Relaxed crystal structures

NaLiTe2 (Pmma), relaxed in r2SCAN+rVV10:
{"group": "Pmma", "cell": {"a": 6.131, "b": 4.634, "c": 8.097}, "sites": [["Te", "2a", 0, 0, 0], ["Te", "2d", 0, 0.5, 0.5], ["Li", "2e", 0.25, 0, 0.3305], ["Na", "2f", 0.25, 0.5, 0.832]]}

SrTe2I (Cmcm), relaxed in r2SCAN+rVV10:
{"group": "Cmcm", "cell": {"a": 4.459, "b": 27.606, "c": 4.432}, "sites": [["Sr", "4c", 0, 0.16, 0.25], ["I", "4c", 0, 0.2952, 0.25], ["Te", "4c", 0, 0.9331, 0.25], ["Te", "4c", 0, 0.5672, 0.25]]}

CaTe2Br (Cmcm), relaxed in LDA:
{"group": "Cmcm", "cell": {"a": 4.273, "b": 24.438, "c": 4.264}, "sites": [["Ca", "4c", 0, 0.1717, 0.25], ["Br", "4c", 0, 0.2918, 0.25], ["Te", "4c", 0, 0.9271, 0.25], ["Te", "4c", 0, 0.5731, 0.25]]}

SrTe2Cl (Cmcm), relaxed in r2SCAN+rVV10:
{"group": "Cmcm", "cell": {"a": 4.365, "b": 25.49, "c": 4.343}, "sites": [["Sr", "4c", 0, 0.1743, 0.25], ["Cl", "4c", 0, 0.291, 0.25], ["Te", "4c", 0, 0.9273, 0.25], ["Te", "4c", 0, 0.573, 0.25]]}

CaTe2Br (P-3m1), relaxed in r2SCAN+rVV10:
{"group": "P-3m1", "cell": {"a": 4.345, "c": 15.782}, "sites": [["Te", "2d", "1/3", "2/3", 0.0542], ["Te", "2c", 0, 0, 0.1885], ["Ca", "2d", "2/3", "1/3", 0.3108], ["Br", "2d", "1/3", "2/3", 0.404]]}

CaTe2Br (C2), relaxed in r2SCAN+rVV10:
{"group": "C2", "cell": {"a": 7.464, "b": 4.476, "c": 16.008, "beta": 98.44}, "sites": [["Te", "4c", 0.1673, 0.069, 0.0572], ["Te", "4c", 0.0509, 0.4076, 0.1939], ["Ca", "4c", 0.4277, 0.4163, 0.3118], ["Br", "4c", 0.7967, 0.4095, 0.4036]]}
